Relaxed point defects in AcCsTa2O7 (P4/mmm)

Each is one defect in a periodic cell, named by the atoms that it adds and removes. Nearby atoms may have rearranged, and its site needn't be the most stable one. Unless it was free, the lattice is the bulk crystal's, which may come from another functional.

Ta in place of one O atom (Ac8Cs8O55Ta17, charge -1), loosely relaxed in r2SCAN:
88
Lattice="7.833 7.833 0 -7.833 7.833 0 0 0 11.5093" pbc="T T T"
Ac 0.031 0.037 0.015
Ac -3.905 3.918 0.001
Ac 0.029 3.878 0.016
O -1.959 5.877 0.002
O 5.875 5.876 0.003
Ac -0.008 7.829 -0.001
Ac 3.926 7.828 0
Ac -3.946 7.868 0.017
Ac -3.944 11.712 0.017
Ac -0.011 11.75 -0.001
O -0.007 1.957 1.907
O -1.962 3.916 1.923
O 1.96 3.924 1.904
O -3.915 5.867 1.922
O -0.001 5.877 1.921
O 3.919 5.878 1.923
O -5.873 7.824 1.907
O -1.953 7.829 1.927
O 1.959 7.824 1.881
O 5.872 7.829 1.926
O -3.908 9.79 1.906
O -0.005 9.789 1.885
O 3.923 9.789 1.884
O -1.953 11.749 1.923
O 1.959 11.754 1.884
O 0 13.701 1.922
Ta -1.93 1.956 2.345
Ta 1.958 5.845 2.347
Ta -5.874 5.9 2.349
Ta -1.959 5.872 2.321
Ta -1.986 9.79 2.345
Ta 1.959 9.788 2.288
Ta -1.958 13.705 2.321
Ta 1.957 1.959 2.563
O -1.96 5.869 4.112
O 1.957 5.942 4.128
O -1.886 9.79 4.127
O 1.959 9.783 4.08
O 5.801 9.788 4.127
O 1.958 13.632 4.129
O -1.956 13.701 4.113
Ta -5.867 9.781 5.129
Cs 0.043 7.878 5.737
Cs 3.874 7.875 5.736
Cs 0.045 11.702 5.736
Cs 3.875 11.701 5.736
Cs -0.15 4.068 5.805
Cs -3.763 7.679 5.806
Cs 7.679 7.682 5.805
Cs -3.761 11.899 5.806
O -5.872 9.789 7.3
O -1.958 5.877 7.404
O 1.958 5.935 7.379
O 5.878 5.878 7.404
O -1.9 9.793 7.381
O 1.961 9.792 7.406
O 5.816 9.793 7.381
O 1.958 13.651 7.378
Ta -1.958 5.874 9.199
Ta 1.959 5.882 9.167
Ta -5.874 9.79 9.157
Ta -1.95 9.791 9.17
Ta 1.959 9.79 9.198
Ta 5.868 9.791 9.17
Ta -1.957 13.707 9.199
Ta 1.959 13.7 9.167
O -0.007 1.958 9.49
O 1.96 3.923 9.489
O -5.874 7.824 9.491
O -3.908 9.79 9.493
O -1.96 3.915 9.581
O -3.918 5.872 9.585
O 0.002 5.876 9.587
O 3.916 5.876 9.585
O -1.955 7.833 9.579
O 1.959 7.835 9.606
O 5.873 7.833 9.579
O 0.005 9.79 9.606
O 3.913 9.79 9.607
O -1.955 11.748 9.58
O 1.959 11.745 9.604
O 0.003 13.705 9.587
O 1.957 1.959 11.29
O -1.924 1.954 11.494
O 1.959 5.837 11.494
O -5.874 5.906 11.495
O -1.99 9.787 11.495
O 1.959 9.792 11.504

Ta in place of one O atom (Ac8Cs8O55Ta17, charge +2, atomic moments summing to 0.8 μB), relaxed in r2SCAN:
88
Lattice="7.833 7.833 0 -7.833 7.833 0 0 0 11.5093" pbc="T T T"
Ac 3.872 7.866 0.026
Ac 3.87 11.715 0.026
O -1.937 1.958 0.148
Ac -0.265 4.028 0.066
Ac 7.566 7.72 0.066
O 1.862 3.706 1.628
O -5.972 8.043 1.628
O -4.055 9.791 1.658
O 3.899 5.8 1.9
O -3.935 5.948 1.901
O -1.943 7.832 1.895
O -0.075 9.79 1.874
O 3.804 9.79 1.905
O -1.943 11.748 1.894
O -0.049 5.826 1.959
O 1.908 7.787 2.002
O 1.907 11.793 2.003
O -0.049 13.754 1.957
O -2.066 3.921 2.05
O 5.768 7.827 2.051
Ta 1.933 5.81 2.242
Ta -5.901 5.936 2.243
Ta -2.092 9.79 2.263
Ta -2.001 5.895 2.414
Ta 5.833 5.852 2.413
Ta 1.863 9.79 2.372
Ta 5.711 9.79 2.527
Ta 1.774 1.957 2.64
O -0.135 1.959 2.728
O 1.968 5.585 4.005
O -5.869 6.155 4.007
O -2.147 9.789 4.028
O 1.854 9.788 4.143
O -2.024 5.961 4.181
O -2.022 13.617 4.181
O -5.454 9.788 4.321
O 5.369 9.79 4.265
Cs -0.086 3.904 5.668
Cs 0.051 7.767 5.662
Cs 7.747 7.845 5.668
Cs 0.051 11.815 5.662
Cs -3.849 7.843 5.834
Cs 3.848 7.768 5.842
Cs -3.85 11.737 5.834
Cs 3.848 11.811 5.845
O 1.509 1.96 7.185
O -1.459 9.792 7.238
O -1.908 5.787 7.323
O 5.924 5.963 7.323
O 2.042 9.792 7.362
O -1.795 1.96 7.474
O 1.933 5.594 7.497
O -5.901 6.163 7.498
O -3.796 9.789 8.758
Ta -5.702 9.79 8.861
Ta -1.809 9.791 8.974
Ta -1.933 5.853 9.09
Ta 2.035 9.792 9.133
Ta -1.933 13.729 9.09
Ta -1.842 1.958 9.239
Ta 1.967 5.812 9.261
Ta -5.866 5.938 9.262
O 3.949 5.826 9.543
O -3.884 5.923 9.543
O -1.867 7.828 9.453
O 1.992 7.787 9.502
O -1.869 11.753 9.453
O 1.992 11.795 9.5
O -1.992 3.915 9.609
O 0.002 5.8 9.606
O 5.841 7.833 9.608
O 0.095 9.791 9.602
O 3.973 9.791 9.631
O 0.001 13.781 9.606
O 0.117 1.957 9.844
O 2.039 3.704 9.872
O -5.795 8.044 9.875
Ac -3.668 7.717 11.439
O -2.001 9.79 11.357
Ac -3.67 11.863 11.438
Ta 1.947 1.958 11.501
O -1.966 5.874 11.507
O 1.952 5.931 11.506
O 5.866 5.874 11.506
Ac 0.027 7.867 11.478
O 1.949 9.791 11.507
Ac 0.029 11.714 11.478
O 1.952 13.65 11.506

Ta in place of one O atom (Ac8Cs8O55Ta17, charge +4, atomic moments summing to 0.7 μB), loosely relaxed in r2SCAN:
88
Lattice="7.833 7.833 0 -7.833 7.833 0 0 0 11.5093" pbc="T T T"
O -2.02 5.837 0.037
O 2.02 5.837 0.037
Ac -0.004 7.86 0.023
O -1.935 9.81 0.029
O 1.934 9.811 0.029
O -1.716 2.054 0.147
O 1.716 2.054 0.146
O -1.994 13.601 0.095
O 1.993 13.599 0.094
O -5.659 7.825 1.709
O 5.662 7.826 1.713
O 0 14.191 1.809
O 0 6.01 1.893
O -2.073 7.832 1.955
O 2.072 7.832 1.953
O 0 9.671 1.982
O -3.937 9.951 1.964
O 3.936 9.95 1.963
O -1.728 3.888 2.134
O 1.728 3.888 2.132
O -3.892 5.692 2.101
O 3.891 5.693 2.102
Ta -5.801 5.869 2.148
Ta 5.801 5.867 2.148
Ta -5.865 9.794 2.114
Ta 5.864 9.796 2.114
O -1.766 11.777 2.066
O 1.766 11.777 2.065
Ta -1.915 5.891 2.423
Ta 1.914 5.891 2.424
Ta -1.941 9.781 2.388
Ta 1.94 9.781 2.389
Ta -0.003 15.64 3.339
O -1.333 1.362 3.832
O 1.332 1.36 3.831
O -6.382 6.448 3.886
O 6.38 6.446 3.887
O -1.877 5.944 4.194
O 1.875 5.943 4.195
O -1.996 9.781 4.162
O 1.994 9.781 4.163
Cs -0.001 3.922 5.641
Cs -0.001 11.753 5.639
Cs -3.933 3.946 5.728
Cs 3.934 3.947 5.727
Cs -3.894 7.828 5.67
Cs 3.894 7.827 5.67
Cs 0 7.873 5.815
Cs 0 0.007 6.581
O -5.723 9.831 7.325
O 5.722 9.83 7.326
O -5.829 5.83 7.367
O 5.829 5.831 7.368
O -1.972 5.852 7.361
O 1.973 5.852 7.36
O -2.046 9.82 7.387
O 2.047 9.819 7.387
Ta -1.985 1.984 9.086
Ta 1.985 1.984 9.085
Ta -5.852 5.854 9.136
Ta -1.953 5.876 9.128
Ta 1.953 5.876 9.127
Ta 5.852 5.854 9.137
Ta -1.964 9.794 9.154
Ta 1.964 9.793 9.153
O 0 1.949 9.394
O 0 9.83 9.535
O -1.98 3.905 9.577
O 1.98 3.905 9.578
O -3.916 5.892 9.589
O 0 5.862 9.578
O 3.915 5.892 9.589
O -5.871 7.844 9.578
O -1.934 7.832 9.568
O 1.933 7.832 9.571
O 5.871 7.844 9.578
O -1.994 11.756 9.589
O 1.993 11.756 9.59
O 0 13.7 9.561
O -3.94 9.78 9.687
O 3.939 9.78 9.688
Ac -0.001 0.034 11.315
Ac -3.914 3.935 11.467
Ac 3.919 3.935 11.467
Ac -0.003 4.073 11.482
Ac -3.778 7.81 11.469
Ac 3.783 7.809 11.469
Ac -0.003 11.653 11.485

Ta in place of one O atom (Ac8Cs8O55Ta17, charge +6, atomic moments summing to 0.6 μB), loosely relaxed in r2SCAN:
88
Lattice="7.833 7.833 0 -7.833 7.833 0 0 0 11.5093" pbc="T T T"
O -1.933 9.838 0.04
O 1.933 9.837 0.04
O -2.072 5.815 0.063
O 2.072 5.815 0.063
O -5.727 5.907 0.143
O 5.726 5.907 0.143
O -1.744 2.049 0.227
O 1.744 2.049 0.227
O 0 13.409 1.729
O -6.432 7.862 1.808
O 6.432 7.862 1.808
O 0 5.826 1.893
O -1.838 7.856 1.905
O 1.837 7.856 1.905
O -3.967 9.558 2.011
O 3.967 9.558 2.012
O 0 9.964 2.027
O -2.202 11.745 2.097
O 2.201 11.745 2.096
Ta 2.017 2.016 2.182
O -1.987 3.907 2.186
O 1.986 3.907 2.185
O -3.949 6.11 2.183
O 3.949 6.11 2.183
Ta 5.815 9.849 2.182
Ta -1.968 13.638 2.155
Ta 1.967 13.638 2.155
Ta -1.929 5.946 2.421
Ta 1.929 5.946 2.421
Ta -1.925 9.768 2.396
Ta 1.924 9.768 2.397
Ta 0 0.036 3.321
O -1.326 1.458 3.884
O 1.325 1.459 3.884
O -1.354 14.3 3.87
O 1.353 14.3 3.871
O -1.843 5.996 4.181
O 1.842 5.995 4.181
O -1.982 9.744 4.16
O 1.981 9.744 4.16
Cs -3.917 3.944 5.684
Cs 3.918 3.944 5.684
Cs 0 3.966 5.666
Cs -3.898 7.82 5.663
Cs 3.898 7.82 5.663
Cs 0 11.724 5.685
Cs 0 7.886 5.849
Cs 0 0.024 6.554
O -1.943 5.857 7.346
O 1.943 5.857 7.346
O -5.74 9.861 7.293
O 5.74 9.861 7.293
O -1.992 13.639 7.312
O 1.992 13.639 7.312
O -2.081 9.837 7.381
O 2.081 9.837 7.38
Ta -1.986 1.989 9.045
Ta 1.986 1.989 9.044
Ta -5.842 5.85 9.07
Ta 5.841 5.85 9.071
Ta -1.952 5.874 9.105
Ta 1.952 5.874 9.104
Ta -1.975 9.792 9.139
Ta 1.975 9.792 9.138
O 0 1.92 9.426
O -3.916 5.847 9.54
O 3.916 5.847 9.539
O -5.847 7.837 9.516
O 5.847 7.838 9.516
O 0 9.774 9.496
O 0 13.701 9.55
O -1.934 3.903 9.578
O 1.934 3.903 9.578
O 0 5.903 9.619
O -1.986 7.829 9.581
O 1.986 7.829 9.581
O -1.968 11.765 9.605
O 1.968 11.765 9.606
O -3.954 9.807 9.684
O 3.953 9.807 9.684
Ac -0.001 15.654 11.218
Ac -3.914 3.937 11.434
Ac 3.917 3.938 11.434
Ac -0.001 4.056 11.447
Ac -0.002 11.629 11.42
Ac -3.789 7.781 11.455
Ac 3.791 7.781 11.455
Ac -0.002 7.861 11.5

Ta in place of one Cs atom (Ac8Cs7O56Ta17, charge +4), loosely relaxed in r2SCAN:
88
Lattice="7.833 7.833 0 -7.833 7.833 0 0 0 11.5093" pbc="T T T"
O 1.742 1.935 0
O -1.787 1.858 0.1
O -5.783 5.949 0.101
O 5.713 6.014 0.242
O -0.03 5.911 1.746
O 1.971 3.977 1.841
O -3.925 9.832 1.761
O -0.016 13.755 1.804
Ta -1.939 1.989 1.943
O -2.033 3.95 1.903
O -1.984 7.866 1.862
O 1.948 7.869 1.867
O 3.917 9.844 1.86
O -5.929 7.879 2.009
O -0.018 9.827 2.046
O -1.97 11.801 2.029
O 1.922 11.822 2.029
O -0.041 2.1 2.225
O -4.003 5.938 2.215
O 5.859 7.915 2.232
Ta -1.982 5.918 2.32
O 3.932 5.93 2.287
Ta 5.872 5.906 2.338
Ta -1.991 9.802 2.346
Ta 1.944 9.818 2.341
Ta 1.977 2.029 2.352
Ta 1.912 5.912 2.356
Ta 1.882 13.773 2.378
O -1.853 5.84 4.083
O 1.74 5.874 4.11
O -2.11 9.728 4.112
O 2.104 9.766 4.11
O -5.611 9.963 4.092
O -1.405 13.752 4.238
O 1.383 13.834 4.246
O -0.146 0.344 5.532
Ta -0.058 14.29 5.584
Cs 0.048 3.509 5.688
Cs 3.87 3.995 5.694
Cs -3.937 4.094 5.733
Cs 3.853 7.896 5.707
Cs -4.032 8.014 5.736
Cs -0.009 10.985 5.734
Cs -0.096 7.46 5.786
O -1.447 13.818 7.136
O 1.361 13.823 7.144
O 5.624 9.93 7.3
O -1.882 5.778 7.399
O 1.882 5.878 7.353
O -2.132 9.836 7.387
O 2.141 9.83 7.387
O -5.706 9.918 7.382
Ta 5.937 5.947 8.947
Ta -2 2.013 9.041
Ta 1.856 13.766 8.951
Ta 1.942 2.015 9.129
Ta 1.959 5.916 9.117
O -4.046 5.906 9.241
Ta -1.992 5.89 9.16
Ta -1.993 9.832 9.155
Ta 1.964 9.837 9.152
O 4.004 5.951 9.286
O -0.046 2.036 9.419
O -0.009 9.836 9.422
O -5.936 7.827 9.482
O 5.898 7.849 9.491
O -1.998 7.868 9.548
O -1.946 11.883 9.5
O 1.896 11.859 9.479
O 1.972 3.969 9.596
O 1.961 7.879 9.569
O -2.004 3.921 9.656
O -0.01 5.918 9.658
O -3.944 9.838 9.706
O 3.929 9.83 9.725
O -0.031 13.752 9.666
Ac 0.078 3.996 11.435
Ac -7.739 7.807 11.445
Ac 3.94 3.964 11.49
Ac -4.04 4.054 11.469
O -2.252 5.914 11.47
O 2.185 5.912 11.466
Ac 3.838 7.808 11.455
Ac -3.937 7.877 11.489
Ac -0.036 7.922 11.476
O -1.832 9.905 11.474
O 1.828 9.917 11.495
Ac -0.024 11.748 11.506

Ta in place of one Ac atom (Ac7Cs8O56Ta17, charge +2), loosely relaxed in r2SCAN:
88
Lattice="7.833 7.833 0 -7.833 7.833 0 0 0 11.5093" pbc="T T T"
Ac 3.862 3.871 0.013
Ac -4.045 7.933 0.04
Ac -0.062 11.716 0.037
Ac 0.092 3.872 0.082
O -6.83 6.958 0.185
O -3.995 5.865 1.678
O 6.312 7.74 1.705
O 2.049 11.786 1.698
O 3.971 6.012 1.836
O 3.993 9.638 1.828
O -2.003 3.819 1.867
O 2.075 3.963 1.941
O -1.957 7.821 1.896
O 1.89 7.85 1.907
O 0.01 9.858 1.859
O -2.034 11.781 1.885
O 0.074 2.109 2.02
O -0.007 5.814 1.994
O -3.897 9.807 1.991
Ta -2.006 5.839 2.245
Ta 1.989 9.818 2.247
Ta 5.964 9.695 2.293
Ta -1.959 9.783 2.333
O 0.028 13.394 2.286
Ta 1.975 5.892 2.357
O -5.719 7.843 2.382
Ta -1.922 13.698 2.402
Ta -5.896 5.903 2.474
Ta -5.856 9.8 2.466
O -2.134 5.819 4.019
O 2.005 9.893 4.021
O 2.028 5.914 4.129
O 5.872 9.537 4.054
O -1.886 9.781 4.108
O 1.966 2.158 4.229
O 5.727 5.993 4.151
O 2.156 13.493 4.202
Cs -0.025 3.963 5.725
Cs -3.929 7.821 5.737
Cs -0.026 7.813 5.747
Cs 0.003 11.726 5.652
Cs -7.821 7.835 5.75
Cs 3.832 7.854 5.77
Cs 3.993 11.649 5.754
Cs -3.924 11.706 5.779
O 5.797 5.828 7.254
O 2.004 13.583 7.307
O -1.821 1.915 7.385
O 1.759 2.009 7.417
O 1.949 5.821 7.355
O -1.892 9.726 7.383
O 1.907 9.946 7.438
O -2.127 5.799 7.482
Ta -2.016 13.637 9.017
Ta 1.895 5.837 9.129
Ta -5.903 5.919 9.054
Ta 5.909 9.752 9.15
Ta -5.9 9.732 9.18
Ta -1.98 9.76 9.156
Ta 1.924 9.821 9.211
Ta -2.013 5.85 9.257
O -5.506 7.796 9.362
O -0.03 14.024 9.433
O -0.041 5.978 9.503
O 2.009 7.839 9.48
O -3.921 9.962 9.466
O -1.82 11.774 9.54
O -1.781 3.811 9.642
O 1.749 3.88 9.561
O 3.903 5.753 9.561
O -2.088 7.819 9.614
O 5.733 7.754 9.585
O -0.013 9.734 9.633
O 3.964 9.842 9.553
O 0.017 1.389 9.729
O -3.986 5.722 9.777
O 1.832 11.85 9.756
Ta 7.206 7.661 11.201
Ac 3.742 7.781 11.446
O -1.706 13.868 11.423
O -1.861 5.795 11.508
O 1.903 5.896 11.473
Ac -0.052 7.797 11.504
O 6.103 9.449 11.482
O 2.016 9.731 11.458
O -2.026 9.828 11.494
O -5.709 9.866 11.505
Ac 3.984 11.659 11.507

One O vacancy (Ac16Cs16O111Ta32, charge +2), relaxed in r2SCAN:
175
Lattice="-15.6659 0 0 0 -15.6659 0 -7.833 -7.833 11.5093" pbc="T T T"
O -9.755 -13.708 0
O -5.874 -13.708 0
O -1.993 -13.708 0
Ac -7.804 -11.746 0
Ac -3.945 -11.746 0
Ac -11.638 -11.639 0
Ac -0.11 -11.639 0
O -13.707 -9.757 0
O -9.796 -9.797 0
O -5.874 -9.802 0
O -1.952 -9.797 0
Ac -11.745 -7.805 0
Ac -7.828 -7.829 0
Ac -3.92 -7.829 0
Ac -0.004 -7.805 0
O -13.707 -5.875 0
O -9.801 -5.875 0
O -5.874 -5.875 0
O -1.948 -5.875 0
Ac -11.745 -3.945 0
Ac -7.828 -3.921 0
Ac -3.92 -3.921 0
Ac -0.004 -3.945 0
O -13.707 -1.994 0
O -9.796 -1.953 0
O -1.953 -1.953 0
O -5.874 -1.949 0
Ac -11.638 -0.111 0
Ac -0.11 -0.111 0
Ac -7.804 -0.004 0
Ac -3.945 -0.004 0
O -13.706 -15.592 1.777
O -15.591 -13.707 1.777
O -11.821 -13.707 1.776
O -13.706 -11.822 1.777
O -9.801 -15.67 1.924
O -5.873 -15.661 1.93
O -1.946 -15.67 1.925
O -5.873 -11.754 1.93
O -9.801 -11.744 1.924
O -1.945 -11.745 1.924
O -15.669 -9.801 1.924
O -11.744 -9.801 1.924
O -7.833 -9.796 1.933
O -3.914 -9.796 1.933
O -9.795 -7.834 1.933
O -5.873 -7.836 1.929
O -1.951 -7.834 1.933
O -15.66 -5.873 1.93
O -11.753 -5.874 1.931
O -7.835 -5.873 1.929
O -3.912 -5.874 1.929
O -9.795 -3.915 1.933
O -5.873 -3.913 1.929
O -1.951 -3.915 1.932
O -7.833 -1.952 1.933
O -3.914 -1.952 1.933
O -15.669 -1.946 1.925
O -11.744 -1.946 1.925
O -7.845 -13.707 1.966
O -3.902 -13.707 1.966
O -13.706 -7.846 1.966
O -13.706 -3.903 1.966
Ta -9.806 -13.707 2.299
Ta -1.941 -13.707 2.3
Ta -13.706 -9.807 2.299
Ta -5.873 -9.791 2.346
Ta -9.79 -5.874 2.346
Ta -5.873 -5.874 2.341
Ta -1.957 -5.874 2.346
Ta -5.873 -1.958 2.346
Ta -13.707 -1.942 2.3
Ta -13.706 -13.707 2.435
Ta -5.873 -13.707 2.359
Ta -9.781 -9.782 2.358
Ta -1.966 -9.782 2.358
Ta -13.707 -5.874 2.359
Ta -9.781 -1.967 2.358
Ta -1.966 -1.967 2.358
O -17.624 -17.625 4.137
O -9.789 -17.625 4.137
O -5.873 -17.613 4.127
O -13.706 -17.505 4.077
O -17.504 -13.707 4.077
O -9.91 -13.707 4.076
O -5.873 -13.707 4.138
O -13.706 -9.91 4.077
O -17.624 -9.79 4.137
O -9.79 -9.79 4.137
O -5.873 -9.802 4.127
O -17.612 -5.874 4.127
O -13.707 -5.874 4.138
O -9.8 -5.874 4.127
O -5.873 -5.874 4.121
O -13.705 -13.707 4.196
Cs -7.845 -7.846 5.7
Cs -3.903 -7.846 5.701
Cs -7.845 -3.904 5.701
Cs -3.903 -3.904 5.701
Cs -15.678 -15.679 5.808
Cs -11.736 -15.679 5.808
Cs -7.832 -15.666 5.755
Cs -3.917 -15.666 5.755
Cs -7.832 -11.75 5.755
Cs -3.917 -11.75 5.755
Cs -15.679 -11.737 5.808
Cs -11.736 -11.737 5.809
Cs -15.665 -7.833 5.755
Cs -11.749 -7.833 5.754
Cs -15.665 -3.918 5.755
Cs -11.75 -3.917 5.754
O -5.876 -5.876 7.313
O -5.876 -17.744 7.432
O -17.624 -17.624 7.372
O -13.709 -17.636 7.383
O -9.792 -17.624 7.372
O -17.636 -13.709 7.383
O -13.709 -13.709 7.388
O -9.781 -13.709 7.382
O -5.875 -13.709 7.371
O -17.624 -9.793 7.372
O -13.709 -9.781 7.382
O -9.792 -9.792 7.372
O -5.876 -9.673 7.433
O -17.744 -5.876 7.432
O -13.709 -5.875 7.371
O -9.672 -5.876 7.433
Ta -21.541 -21.542 9.074
Ta -13.708 -21.542 9.15
Ta -21.541 -13.709 9.15
Ta -17.641 -21.542 9.21
Ta -9.775 -21.542 9.21
Ta -21.541 -17.641 9.21
Ta -17.615 -17.616 9.151
Ta -13.708 -17.625 9.163
Ta -9.801 -17.616 9.151
Ta -17.625 -13.709 9.163
Ta -13.708 -13.709 9.168
Ta -9.792 -13.709 9.163
Ta -21.541 -9.776 9.21
Ta -17.615 -9.801 9.151
Ta -13.708 -9.792 9.163
Ta -9.801 -9.801 9.151
O -15.68 -21.542 9.543
O -11.736 -21.542 9.543
O -21.542 -15.68 9.544
O -21.541 -11.737 9.543
O -17.636 -19.579 9.585
O -13.709 -19.588 9.579
O -9.781 -19.579 9.585
O -19.578 -17.637 9.584
O -15.668 -17.631 9.577
O -11.749 -17.632 9.577
O -7.838 -17.637 9.585
O -17.631 -15.668 9.577
O -13.709 -15.67 9.58
O -9.787 -15.668 9.577
O -19.588 -13.71 9.579
O -15.67 -13.71 9.58
O -11.747 -13.71 9.58
O -7.829 -13.71 9.579
O -17.631 -11.749 9.577
O -13.709 -11.747 9.58
O -9.787 -11.749 9.577
O -19.578 -9.782 9.585
O -15.668 -9.787 9.577
O -11.749 -9.788 9.576
O -7.838 -9.782 9.585
O -17.636 -7.839 9.585
O -13.709 -7.829 9.579
O -9.781 -7.839 9.585
O -19.656 -21.542 9.732
O -7.76 -21.542 9.733
O -21.541 -19.657 9.732
O -21.541 -7.761 9.732
